Relaxed structures from a DFT study of Zn at the Σ7 (321)[-111] symmetric tilt grain boundary in fcc Cu

They can include metastable forms and reference structures, such as a clean host or a free molecule. Learned potentials proposed many of the starting structures, and made any amorphous part.

A periodic cell (Cu199Zn), relaxed in r2SCAN with the first 32 atoms held:
200
Lattice="8.2576 -3.8621 0 8.2576 7.7243 0 0 0 24.3917" pbc="T T T"
Cu 5.228 -0.902 0.662
Cu 3.164 2.96 0.662
Cu 9.357 2.96 0.662
Cu 7.293 6.822 0.662
Cu 3.298 0.558 1.048
Cu 9.491 0.558 1.048
Cu 7.427 4.42 1.048
Cu 13.62 4.42 1.048
Cu 9.492 -2.159 1.667
Cu 7.427 1.703 1.667
Cu 13.621 1.704 1.667
Cu 11.556 5.566 1.667
Cu 7.43 -0.774 1.836
Cu 5.365 3.088 1.836
Cu 11.559 3.088 1.836
Cu 9.494 6.95 1.836
Cu 4.968 -0.919 22.712
Cu 11.162 -0.919 22.712
Cu 9.097 2.943 22.712
Cu 15.29 2.943 22.712
Cu 6.919 -2.384 23.582
Cu 4.854 1.478 23.582
Cu 11.048 1.478 23.582
Cu 8.983 5.34 23.582
Cu 0.879 0.191 23.867
Cu 7.073 0.191 23.867
Cu 5.008 4.053 23.867
Cu 11.202 4.053 23.867
Cu 2.865 -1.233 23.986
Cu 9.059 -1.233 23.986
Cu 6.994 2.629 23.986
Cu 13.188 2.629 23.986
Cu 7.429 -3.179 2.498
Cu 5.365 0.683 2.498
Cu 11.558 0.683 2.498
Cu 9.493 4.545 2.497
Cu 5.383 -1.78 3.006
Cu 3.318 2.082 3.007
Cu 9.512 2.082 3.006
Cu 7.448 5.944 3.006
Cu 3.283 -0.413 3.415
Cu 9.477 -0.413 3.414
Cu 7.412 3.448 3.414
Cu 13.606 3.449 3.414
Cu 1.232 0.918 3.948
Cu 7.426 0.918 3.946
Cu 5.361 4.779 3.947
Cu 11.554 4.78 3.947
Cu 7.434 -1.532 4.378
Cu 5.37 2.33 4.378
Cu 11.563 2.33 4.378
Cu 9.498 6.192 4.378
Cu 5.352 -0.142 4.887
Cu 11.545 -0.143 4.888
Cu 9.481 3.719 4.886
Cu 15.674 3.719 4.887
Cu 3.294 1.23 5.37
Cu 9.488 1.23 5.367
Cu 7.422 5.091 5.367
Cu 13.616 5.092 5.366
Cu 3.289 -1.255 5.812
Cu 9.482 -1.255 5.813
Cu 7.418 2.606 5.812
Cu 13.611 2.606 5.812
Cu 1.227 0.11 6.314
Cu 7.42 0.113 6.31
Cu 5.356 3.972 6.314
Cu 11.549 3.973 6.312
Cu 7.412 -2.358 6.797
Cu 5.347 1.505 6.802
Cu 11.542 1.505 6.8
Cu 9.476 5.367 6.798
Cu 5.351 -0.962 7.26
Cu 3.287 2.901 7.264
Cu 9.48 2.901 7.26
Cu 7.416 6.76 7.261
Cu 13.609 4.255 7.749
Cu 3.288 0.392 7.756
Cu 9.483 0.396 7.751
Cu 7.416 4.255 7.752
Cu 9.472 -2.096 8.184
Cu 7.409 1.769 8.184
Cu 13.601 1.767 8.184
Cu 11.533 5.629 8.184
Cu 7.416 -0.718 8.7
Cu 5.353 3.14 8.715
Cu 11.545 3.139 8.71
Cu 9.48 6.999 8.713
Cu 7.387 -3.163 9.239
Cu 9.448 4.566 9.245
Cu 5.322 0.705 9.25
Cu 11.52 0.707 9.25
Cu 5.349 -1.766 9.589
Cu 3.295 2.099 9.596
Cu 9.489 2.101 9.595
Cu 7.422 5.961 9.598
Cu 3.273 -0.5 10.137
Cu 9.474 -0.494 10.121
Cu 7.405 3.368 10.13
Cu 13.595 3.364 10.126
Cu 1.207 0.916 10.516
Cu 7.398 0.933 10.515
Cu 5.336 4.787 10.518
Cu 11.514 4.781 10.514
Cu 5.456 2.391 11.404
Cu 11.651 2.392 11.407
Cu 9.579 6.249 11.406
Zn 7.518 -1.468 11.456
Cu 5.284 -0.18 11.682
Cu 11.498 -0.18 11.675
Cu 9.426 3.675 11.675
Cu 15.612 3.668 11.685
Cu 3.304 1.246 11.785
Cu 9.505 1.236 11.785
Cu 7.438 5.096 11.787
Cu 13.603 5.094 11.78
Cu 0.977 0.897 12.87
Cu 7.163 0.903 12.867
Cu 5.103 4.758 12.863
Cu 11.288 4.752 12.863
Cu 2.92 -0.564 13.235
Cu 7.045 3.303 13.246
Cu 13.236 3.3 13.249
Cu 9.128 -0.541 13.275
Cu 4.977 -1.711 13.87
Cu 2.92 2.156 13.871
Cu 9.108 2.155 13.87
Cu 7.041 6.016 13.869
Cu 4.971 0.767 14.048
Cu 11.173 0.775 14.046
Cu 9.098 4.63 14.043
Cu 7.035 -3.099 14.058
Cu 7.039 -0.685 14.708
Cu 4.977 3.178 14.703
Cu 11.167 3.178 14.705
Cu 9.104 7.036 14.7
Cu 9.083 -2.084 15.213
Cu 7.018 1.779 15.21
Cu 13.212 1.779 15.211
Cu 11.144 5.641 15.206
Cu 2.921 0.409 15.614
Cu 9.115 0.416 15.627
Cu 7.051 4.274 15.618
Cu 13.242 4.274 15.62
Cu 11.165 -0.918 16.15
Cu 4.971 -0.92 16.15
Cu 9.1 2.945 16.151
Cu 15.294 2.942 16.151
Cu 7.025 -2.332 16.585
Cu 4.96 1.531 16.581
Cu 11.155 1.533 16.583
Cu 9.09 5.393 16.581
Cu 0.847 0.142 17.091
Cu 7.039 0.143 17.094
Cu 4.976 4.005 17.092
Cu 11.17 4.006 17.091
Cu 2.904 -1.229 17.569
Cu 9.097 -1.229 17.573
Cu 7.033 2.633 17.57
Cu 13.226 2.634 17.572
Cu 2.906 1.256 18.012
Cu 9.1 1.257 18.017
Cu 7.036 5.118 18.014
Cu 13.229 5.118 18.016
Cu 4.966 -0.109 18.516
Cu 11.16 -0.109 18.516
Cu 9.096 3.753 18.516
Cu 15.289 3.752 18.517
Cu 7.037 -1.503 19.003
Cu 4.972 2.358 19.001
Cu 11.167 2.359 19.003
Cu 9.102 6.221 19.002
Cu 9.096 -2.899 19.464
Cu 7.032 0.964 19.465
Cu 13.225 0.964 19.464
Cu 11.161 4.826 19.465
Cu 2.9 -0.39 19.953
Cu 9.093 -0.39 19.955
Cu 7.029 3.472 19.954
Cu 13.222 3.472 19.955
Cu 4.972 -1.765 20.385
Cu 2.907 2.097 20.384
Cu 9.101 2.097 20.385
Cu 7.036 5.959 20.385
Cu 7.025 -3.136 20.913
Cu 4.96 0.726 20.913
Cu 11.154 0.726 20.913
Cu 9.089 4.589 20.913
Cu 7.05 -0.701 21.449
Cu 4.986 3.161 21.448
Cu 11.179 3.161 21.449
Cu 9.115 7.023 21.449
Cu 9.08 -2.094 21.795
Cu 7.015 1.768 21.796
Cu 13.208 1.768 21.795
Cu 11.144 5.63 21.795
Cu 2.902 0.5 22.329
Cu 9.095 0.501 22.33
Cu 7.03 4.362 22.33
Cu 13.224 4.363 22.33

A periodic cell (Cu199Zn), relaxed in r2SCAN with the first 32 atoms held:
200
Lattice="8.2576 -3.8621 0 8.2576 7.7243 0 0 0 24.3917" pbc="T T T"
Cu 5.228 -0.902 0.662
Cu 3.164 2.96 0.662
Cu 9.357 2.96 0.662
Cu 7.293 6.822 0.662
Cu 3.298 0.558 1.048
Cu 9.491 0.558 1.048
Cu 7.427 4.42 1.048
Cu 13.62 4.42 1.048
Cu 9.492 -2.159 1.667
Cu 7.427 1.703 1.667
Cu 13.621 1.704 1.667
Cu 11.556 5.566 1.667
Cu 7.43 -0.774 1.836
Cu 5.365 3.088 1.836
Cu 11.559 3.088 1.836
Cu 9.494 6.95 1.836
Cu 4.968 -0.919 22.712
Cu 11.162 -0.919 22.712
Cu 9.097 2.943 22.712
Cu 15.29 2.943 22.712
Cu 6.919 -2.384 23.582
Cu 4.854 1.478 23.582
Cu 11.048 1.478 23.582
Cu 8.983 5.34 23.582
Cu 0.879 0.191 23.867
Cu 7.073 0.191 23.867
Cu 5.008 4.053 23.867
Cu 11.202 4.053 23.867
Cu 2.865 -1.233 23.986
Cu 9.059 -1.233 23.986
Cu 6.994 2.629 23.986
Cu 13.188 2.629 23.986
Cu 7.43 -3.179 2.498
Cu 5.366 0.683 2.498
Cu 11.559 0.683 2.498
Cu 9.495 4.545 2.498
Cu 5.384 -1.781 3.006
Cu 3.32 2.082 3.006
Cu 9.513 2.081 3.006
Cu 7.449 5.943 3.007
Cu 3.285 -0.413 3.415
Cu 9.479 -0.414 3.414
Cu 7.414 3.448 3.415
Cu 13.608 3.448 3.414
Cu 1.234 0.917 3.947
Cu 7.428 0.918 3.947
Cu 5.364 4.78 3.947
Cu 11.557 4.779 3.946
Cu 7.437 -1.532 4.377
Cu 5.372 2.33 4.379
Cu 11.566 2.33 4.377
Cu 9.501 6.191 4.378
Cu 5.355 -0.143 4.887
Cu 11.549 -0.143 4.888
Cu 9.484 3.718 4.887
Cu 15.677 3.718 4.887
Cu 3.297 1.229 5.367
Cu 9.491 1.23 5.366
Cu 7.427 5.091 5.369
Cu 13.62 5.091 5.366
Cu 3.293 -1.258 5.81
Cu 9.486 -1.257 5.81
Cu 7.422 2.606 5.814
Cu 13.616 2.605 5.812
Cu 1.231 0.109 6.312
Cu 7.424 0.11 6.313
Cu 5.361 3.972 6.315
Cu 11.554 3.972 6.313
Cu 7.417 -2.359 6.797
Cu 5.353 1.504 6.8
Cu 11.547 1.506 6.797
Cu 9.482 5.366 6.8
Cu 5.355 -0.964 7.26
Cu 3.292 2.899 7.262
Cu 9.487 2.9 7.262
Cu 7.422 6.761 7.263
Cu 3.293 0.39 7.747
Cu 9.486 0.393 7.747
Cu 7.424 4.254 7.756
Cu 13.617 4.254 7.751
Cu 9.476 -2.096 8.182
Cu 7.414 1.767 8.186
Cu 13.609 1.767 8.185
Cu 11.543 5.627 8.182
Cu 7.418 -0.726 8.706
Cu 5.361 3.137 8.714
Cu 11.554 3.141 8.713
Cu 9.489 7.002 8.711
Cu 7.395 -3.158 9.248
Cu 5.328 0.7 9.244
Cu 11.526 0.707 9.236
Cu 9.461 4.567 9.25
Cu 5.365 -1.768 9.595
Cu 3.298 2.088 9.592
Cu 9.495 2.099 9.594
Cu 7.435 5.962 9.598
Cu 3.283 -0.501 10.122
Cu 9.465 -0.493 10.116
Cu 7.416 3.362 10.137
Cu 13.607 3.365 10.129
Cu 1.211 0.922 10.516
Cu 7.399 0.915 10.513
Cu 5.355 4.789 10.516
Cu 11.536 4.788 10.517
Cu 7.526 -1.477 11.399
Cu 5.469 2.371 11.389
Cu 11.651 2.401 11.4
Cu 9.593 6.255 11.398
Cu 5.308 -0.195 11.671
Zn 11.493 -0.195 11.689
Cu 9.437 3.682 11.674
Cu 15.627 3.676 11.674
Cu 3.319 1.213 11.79
Cu 9.485 1.244 11.785
Cu 7.452 5.102 11.791
Cu 13.638 5.096 11.787
Cu 0.965 0.897 12.863
Cu 7.157 0.895 12.861
Cu 5.111 4.776 12.868
Cu 11.291 4.761 12.861
Cu 7.038 3.3 13.236
Cu 2.899 -0.564 13.257
Cu 9.092 -0.556 13.256
Cu 13.231 3.311 13.252
Cu 4.967 -1.705 13.866
Cu 2.899 2.145 13.877
Cu 9.097 2.159 13.871
Cu 7.039 6.029 13.868
Cu 7.029 -3.085 14.039
Cu 4.962 0.769 14.038
Cu 9.094 4.637 14.037
Cu 11.156 0.771 14.064
Cu 7.025 -0.682 14.705
Cu 4.966 3.179 14.699
Cu 11.159 3.18 14.701
Cu 9.094 7.044 14.707
Cu 9.07 -2.081 15.212
Cu 7.007 1.782 15.204
Cu 13.205 1.784 15.211
Cu 11.137 5.64 15.211
Cu 2.913 0.41 15.624
Cu 9.104 0.415 15.621
Cu 7.044 4.276 15.61
Cu 13.236 4.278 15.619
Cu 4.962 -0.918 16.149
Cu 9.093 2.946 16.149
Cu 11.156 -0.917 16.152
Cu 15.286 2.947 16.15
Cu 7.018 -2.328 16.583
Cu 4.953 1.533 16.579
Cu 11.147 1.535 16.584
Cu 9.082 5.395 16.581
Cu 0.84 0.144 17.093
Cu 7.033 0.145 17.09
Cu 4.97 4.006 17.089
Cu 11.163 4.006 17.091
Cu 2.897 -1.229 17.572
Cu 9.09 -1.227 17.573
Cu 7.026 2.635 17.566
Cu 13.22 2.635 17.571
Cu 2.901 1.257 18.015
Cu 9.094 1.258 18.015
Cu 7.03 5.119 18.011
Cu 13.223 5.12 18.015
Cu 4.961 -0.108 18.515
Cu 11.154 -0.107 18.517
Cu 9.09 3.754 18.515
Cu 15.283 3.754 18.517
Cu 7.032 -1.502 19.003
Cu 4.968 2.36 19
Cu 11.161 2.36 19.003
Cu 9.096 6.222 19.002
Cu 9.092 -2.898 19.465
Cu 7.027 0.965 19.463
Cu 13.221 0.965 19.463
Cu 11.156 4.827 19.464
Cu 2.896 -0.39 19.954
Cu 9.089 -0.389 19.955
Cu 7.025 3.473 19.952
Cu 13.218 3.473 19.955
Cu 4.968 -1.764 20.385
Cu 2.904 2.098 20.385
Cu 9.097 2.098 20.385
Cu 7.033 5.96 20.384
Cu 7.022 -3.135 20.913
Cu 4.958 0.727 20.912
Cu 11.151 0.727 20.913
Cu 9.086 4.589 20.913
Cu 7.048 -0.7 21.448
Cu 4.984 3.162 21.447
Cu 11.177 3.162 21.449
Cu 9.112 7.024 21.448
Cu 9.078 -2.094 21.796
Cu 7.013 1.769 21.795
Cu 13.207 1.768 21.795
Cu 11.142 5.631 21.796
Cu 2.9 0.501 22.33
Cu 9.094 0.501 22.33
Cu 7.029 4.362 22.329
Cu 13.222 4.363 22.33

A periodic cell (Cu199Zn), relaxed in r2SCAN with the first 32 atoms held:
200
Lattice="8.2576 -3.8621 0 8.2576 7.7243 0 0 0 24.3917" pbc="T T T"
Cu 5.228 -0.902 0.662
Cu 3.164 2.96 0.662
Cu 9.357 2.96 0.662
Cu 7.293 6.822 0.662
Cu 3.298 0.558 1.048
Cu 9.491 0.558 1.048
Cu 7.427 4.42 1.048
Cu 13.62 4.42 1.048
Cu 9.492 -2.159 1.667
Cu 7.427 1.703 1.667
Cu 13.621 1.704 1.667
Cu 11.556 5.566 1.667
Cu 7.43 -0.774 1.836
Cu 5.365 3.088 1.836
Cu 11.559 3.088 1.836
Cu 9.494 6.95 1.836
Cu 4.968 -0.919 22.712
Cu 11.162 -0.919 22.712
Cu 9.097 2.943 22.712
Cu 15.29 2.943 22.712
Cu 6.919 -2.384 23.582
Cu 4.854 1.478 23.582
Cu 11.048 1.478 23.582
Cu 8.983 5.34 23.582
Cu 0.879 0.191 23.867
Cu 7.073 0.191 23.867
Cu 5.008 4.053 23.867
Cu 11.202 4.053 23.867
Cu 2.865 -1.233 23.986
Cu 9.059 -1.233 23.986
Cu 6.994 2.629 23.986
Cu 13.188 2.629 23.986
Cu 7.43 -3.179 2.498
Cu 5.365 0.683 2.498
Cu 11.559 0.683 2.497
Cu 9.494 4.545 2.498
Cu 5.384 -1.78 3.006
Cu 3.32 2.082 3.007
Cu 9.513 2.082 3.006
Cu 7.449 5.944 3.006
Cu 3.285 -0.413 3.415
Cu 9.479 -0.413 3.414
Cu 7.414 3.449 3.414
Cu 13.607 3.449 3.414
Cu 1.234 0.919 3.948
Cu 7.427 0.918 3.947
Cu 5.363 4.78 3.947
Cu 11.556 4.781 3.947
Cu 7.437 -1.531 4.377
Cu 5.372 2.33 4.379
Cu 11.565 2.331 4.378
Cu 9.501 6.193 4.379
Cu 5.355 -0.142 4.888
Cu 11.548 -0.143 4.888
Cu 9.483 3.72 4.886
Cu 15.677 3.719 4.887
Cu 3.297 1.231 5.369
Cu 9.49 1.23 5.366
Cu 7.425 5.091 5.367
Cu 13.619 5.093 5.366
Cu 3.292 -1.254 5.812
Cu 9.486 -1.254 5.812
Cu 7.421 2.606 5.812
Cu 13.614 2.606 5.811
Cu 1.231 0.111 6.315
Cu 7.424 0.112 6.314
Cu 5.359 3.973 6.315
Cu 11.552 3.974 6.313
Cu 7.417 -2.356 6.797
Cu 5.352 1.506 6.802
Cu 11.545 1.506 6.799
Cu 9.48 5.367 6.799
Cu 5.356 -0.961 7.262
Cu 3.292 2.902 7.263
Cu 9.484 2.901 7.259
Cu 7.42 6.762 7.26
Cu 13.614 4.256 7.748
Cu 3.294 0.394 7.754
Cu 9.487 0.395 7.751
Cu 7.421 4.254 7.752
Cu 9.478 -2.092 8.184
Cu 7.413 1.769 8.186
Cu 13.605 1.769 8.183
Cu 11.541 5.631 8.184
Cu 7.422 -0.721 8.709
Cu 5.358 3.14 8.716
Cu 11.55 3.142 8.71
Cu 9.487 7.002 8.712
Cu 7.395 -3.161 9.237
Cu 11.525 0.709 9.248
Cu 9.457 4.568 9.245
Cu 5.332 0.705 9.252
Cu 5.363 -1.765 9.595
Cu 3.301 2.099 9.597
Cu 9.494 2.102 9.592
Cu 7.429 5.96 9.593
Cu 3.282 -0.495 10.131
Cu 9.478 -0.489 10.128
Cu 7.412 3.366 10.133
Cu 13.602 3.37 10.123
Cu 1.211 0.926 10.513
Cu 7.41 0.926 10.519
Cu 5.346 4.79 10.515
Cu 11.528 4.788 10.514
Cu 7.492 -1.495 11.319
Cu 5.46 2.387 11.393
Cu 11.661 2.397 11.397
Cu 9.585 6.254 11.393
Cu 5.302 -0.188 11.677
Cu 11.516 -0.181 11.661
Cu 9.433 3.684 11.67
Cu 15.611 3.674 11.666
Cu 3.314 1.236 11.788
Cu 9.523 1.255 11.786
Cu 7.445 5.104 11.786
Cu 13.619 5.097 11.788
Cu 0.967 0.84 12.857
Cu 7.152 0.911 12.863
Cu 5.102 4.765 12.86
Cu 11.289 4.753 12.861
Cu 2.917 -0.57 13.243
Zn 9.083 -0.605 13.179
Cu 7.036 3.311 13.241
Cu 13.231 3.303 13.249
Cu 4.97 -1.712 13.873
Cu 2.908 2.147 13.871
Cu 9.097 2.174 13.867
Cu 7.038 6.023 13.866
Cu 7.028 -3.093 14.043
Cu 4.964 0.766 14.042
Cu 11.159 0.775 14.028
Cu 9.095 4.64 14.037
Cu 7.017 -0.679 14.713
Cu 4.966 3.178 14.695
Cu 11.161 3.176 14.702
Cu 9.099 7.031 14.717
Cu 9.072 -2.088 15.205
Cu 7.009 1.785 15.208
Cu 13.205 1.778 15.207
Cu 11.139 5.636 15.21
Cu 2.914 0.408 15.618
Cu 9.106 0.415 15.612
Cu 7.046 4.277 15.614
Cu 13.238 4.272 15.62
Cu 11.159 -0.918 16.148
Cu 4.96 -0.922 16.154
Cu 9.095 2.943 16.151
Cu 15.288 2.943 16.151
Cu 7.019 -2.331 16.583
Cu 4.954 1.531 16.578
Cu 11.148 1.529 16.577
Cu 9.085 5.39 16.586
Cu 0.842 0.143 17.094
Cu 7.035 0.145 17.092
Cu 4.972 4.004 17.088
Cu 11.165 4.003 17.092
Cu 2.897 -1.23 17.572
Cu 9.092 -1.228 17.566
Cu 7.028 2.634 17.569
Cu 13.221 2.631 17.569
Cu 2.902 1.256 18.013
Cu 9.096 1.256 18.014
Cu 7.031 5.118 18.014
Cu 13.224 5.117 18.016
Cu 4.962 -0.109 18.516
Cu 11.156 -0.109 18.514
Cu 9.091 3.752 18.517
Cu 15.284 3.752 18.517
Cu 7.033 -1.503 19.002
Cu 4.969 2.358 19
Cu 11.162 2.358 19
Cu 9.098 6.221 19.004
Cu 9.092 -2.898 19.464
Cu 7.029 0.964 19.464
Cu 13.222 0.963 19.463
Cu 11.157 4.825 19.465
Cu 2.897 -0.39 19.954
Cu 9.09 -0.39 19.952
Cu 7.025 3.471 19.954
Cu 13.219 3.471 19.954
Cu 4.969 -1.765 20.385
Cu 2.905 2.097 20.384
Cu 9.098 2.096 20.385
Cu 7.033 5.959 20.385
Cu 7.022 -3.136 20.913
Cu 4.958 0.726 20.912
Cu 11.151 0.726 20.912
Cu 9.086 4.588 20.913
Cu 7.049 -0.701 21.448
Cu 4.984 3.161 21.447
Cu 11.177 3.161 21.448
Cu 9.113 7.024 21.448
Cu 9.078 -2.094 21.795
Cu 7.014 1.768 21.796
Cu 13.206 1.768 21.795
Cu 11.142 5.63 21.796
Cu 2.901 0.501 22.33
Cu 9.094 0.5 22.329
Cu 7.029 4.362 22.33
Cu 13.222 4.363 22.33

A periodic cell (Cu199Zn), relaxed in r2SCAN with the first 32 atoms held:
200
Lattice="8.2576 -3.8621 0 8.2576 7.7243 0 0 0 24.3917" pbc="T T T"
Cu 5.228 -0.902 0.662
Cu 3.164 2.96 0.662
Cu 9.357 2.96 0.662
Cu 7.293 6.822 0.662
Cu 3.298 0.558 1.048
Cu 9.491 0.558 1.048
Cu 7.427 4.42 1.048
Cu 13.62 4.42 1.048
Cu 9.492 -2.159 1.667
Cu 7.427 1.703 1.667
Cu 13.621 1.704 1.667
Cu 11.556 5.566 1.667
Cu 7.43 -0.774 1.836
Cu 5.365 3.088 1.836
Cu 11.559 3.088 1.836
Cu 9.494 6.95 1.836
Cu 4.968 -0.919 22.712
Cu 11.162 -0.919 22.712
Cu 9.097 2.943 22.712
Cu 15.29 2.943 22.712
Cu 6.919 -2.384 23.582
Cu 4.854 1.478 23.582
Cu 11.048 1.478 23.582
Cu 8.983 5.34 23.582
Cu 0.879 0.191 23.867
Cu 7.073 0.191 23.867
Cu 5.008 4.053 23.867
Cu 11.202 4.053 23.867
Cu 2.865 -1.233 23.986
Cu 9.059 -1.233 23.986
Cu 6.994 2.629 23.986
Cu 13.188 2.629 23.986
Cu 7.431 -3.18 2.498
Cu 5.366 0.682 2.498
Cu 11.559 0.682 2.497
Cu 9.495 4.544 2.498
Cu 5.385 -1.781 3.006
Cu 3.321 2.081 3.006
Cu 9.514 2.081 3.006
Cu 7.45 5.943 3.007
Cu 3.286 -0.414 3.415
Cu 9.48 -0.414 3.414
Cu 7.415 3.447 3.415
Cu 13.609 3.448 3.414
Cu 1.236 0.916 3.947
Cu 7.429 0.917 3.947
Cu 5.365 4.779 3.947
Cu 11.558 4.778 3.947
Cu 7.438 -1.533 4.378
Cu 5.374 2.329 4.378
Cu 11.567 2.329 4.377
Cu 9.503 6.19 4.379
Cu 5.357 -0.145 4.888
Cu 11.55 -0.144 4.886
Cu 9.486 3.717 4.888
Cu 15.679 3.717 4.887
Cu 3.3 1.228 5.367
Cu 9.493 1.228 5.367
Cu 7.428 5.089 5.368
Cu 13.622 5.09 5.367
Cu 3.295 -1.259 5.812
Cu 9.489 -1.258 5.811
Cu 7.424 2.604 5.813
Cu 13.618 2.605 5.81
Cu 1.234 0.108 6.314
Cu 7.427 0.109 6.314
Cu 5.363 3.97 6.314
Cu 11.556 3.971 6.313
Cu 7.42 -2.359 6.798
Cu 5.356 1.502 6.8
Cu 11.549 1.503 6.797
Cu 9.484 5.364 6.801
Cu 5.36 -0.965 7.262
Cu 3.295 2.897 7.26
Cu 9.489 2.897 7.263
Cu 7.425 6.76 7.261
Cu 3.297 0.389 7.75
Cu 9.49 0.39 7.751
Cu 7.426 4.251 7.753
Cu 13.619 4.254 7.75
Cu 9.482 -2.097 8.182
Cu 7.418 1.764 8.187
Cu 13.612 1.767 8.18
Cu 11.546 5.627 8.184
Cu 7.427 -0.726 8.712
Cu 5.363 3.135 8.711
Cu 11.556 3.138 8.71
Cu 9.492 6.999 8.713
Cu 7.4 -3.161 9.243
Cu 5.335 0.7 9.247
Cu 11.531 0.701 9.237
Cu 9.464 4.563 9.248
Cu 5.37 -1.768 9.597
Cu 3.304 2.091 9.591
Cu 9.5 2.093 9.598
Cu 7.435 5.957 9.594
Cu 3.287 -0.499 10.129
Cu 9.48 -0.498 10.129
Cu 7.418 3.361 10.132
Cu 13.611 3.366 10.126
Cu 1.217 0.923 10.514
Cu 7.409 0.918 10.517
Cu 5.353 4.785 10.506
Cu 11.539 4.785 10.515
Cu 7.518 -1.483 11.373
Cu 5.462 2.382 11.383
Cu 11.652 2.384 11.358
Cu 9.592 6.25 11.388
Cu 11.512 -0.19 11.641
Cu 5.305 -0.191 11.673
Cu 9.439 3.673 11.671
Cu 15.626 3.672 11.667
Cu 3.318 1.235 11.786
Cu 9.505 1.234 11.792
Cu 7.455 5.099 11.785
Cu 13.638 5.096 11.789
Cu 5.112 4.761 12.846
Cu 0.962 0.886 12.855
Cu 7.151 0.901 12.861
Cu 11.287 4.762 12.858
Cu 2.901 -0.561 13.24
Cu 9.069 -0.581 13.227
Cu 7.029 3.303 13.235
Cu 13.219 3.302 13.24
Cu 4.961 -1.703 13.864
Cu 2.891 2.147 13.867
Cu 9.079 2.175 13.868
Cu 7.031 6.029 13.86
Cu 7.023 -3.084 14.03
Cu 4.955 0.771 14.036
Zn 11.15 0.788 14
Cu 9.089 4.646 14.029
Cu 7.018 -0.681 14.701
Cu 4.965 3.174 14.695
Cu 11.148 3.198 14.712
Cu 9.09 7.045 14.702
Cu 9.063 -2.082 15.206
Cu 7 1.782 15.206
Cu 13.206 1.786 15.207
Cu 11.133 5.65 15.207
Cu 2.909 0.414 15.617
Cu 9.094 0.413 15.614
Cu 7.041 4.277 15.606
Cu 13.234 4.279 15.614
Cu 4.959 -0.917 16.149
Cu 15.285 2.948 16.145
Cu 11.152 -0.925 16.155
Cu 9.086 2.948 16.153
Cu 7.014 -2.328 16.58
Cu 4.949 1.532 16.58
Cu 11.142 1.537 16.588
Cu 9.081 5.396 16.578
Cu 0.838 0.146 17.091
Cu 7.028 0.145 17.09
Cu 4.968 4.007 17.087
Cu 11.161 4.012 17.095
Cu 2.895 -1.226 17.571
Cu 9.087 -1.226 17.569
Cu 7.022 2.636 17.567
Cu 13.218 2.637 17.567
Cu 2.898 1.256 18.018
Cu 9.09 1.257 18.015
Cu 7.028 5.121 18.008
Cu 13.222 5.121 18.015
Cu 4.959 -0.107 18.516
Cu 11.152 -0.107 18.516
Cu 9.088 3.756 18.516
Cu 15.281 3.755 18.514
Cu 7.031 -1.501 19.001
Cu 4.966 2.361 19
Cu 11.159 2.362 19.003
Cu 9.095 6.223 19.001
Cu 9.09 -2.896 19.464
Cu 7.025 0.966 19.463
Cu 13.219 0.966 19.462
Cu 11.155 4.829 19.465
Cu 2.895 -0.389 19.956
Cu 9.088 -0.389 19.955
Cu 7.023 3.474 19.951
Cu 13.217 3.474 19.953
Cu 4.968 -1.764 20.384
Cu 2.902 2.098 20.385
Cu 9.095 2.098 20.384
Cu 7.031 5.96 20.382
Cu 7.021 -3.135 20.912
Cu 4.956 0.728 20.913
Cu 11.15 0.728 20.913
Cu 9.085 4.589 20.913
Cu 7.048 -0.7 21.448
Cu 4.983 3.163 21.446
Cu 11.176 3.162 21.448
Cu 9.111 7.024 21.447
Cu 9.076 -2.094 21.796
Cu 7.012 1.769 21.795
Cu 13.206 1.769 21.795
Cu 11.141 5.631 21.796
Cu 2.9 0.501 22.33
Cu 9.093 0.501 22.331
Cu 7.029 4.363 22.329
Cu 13.222 4.363 22.33
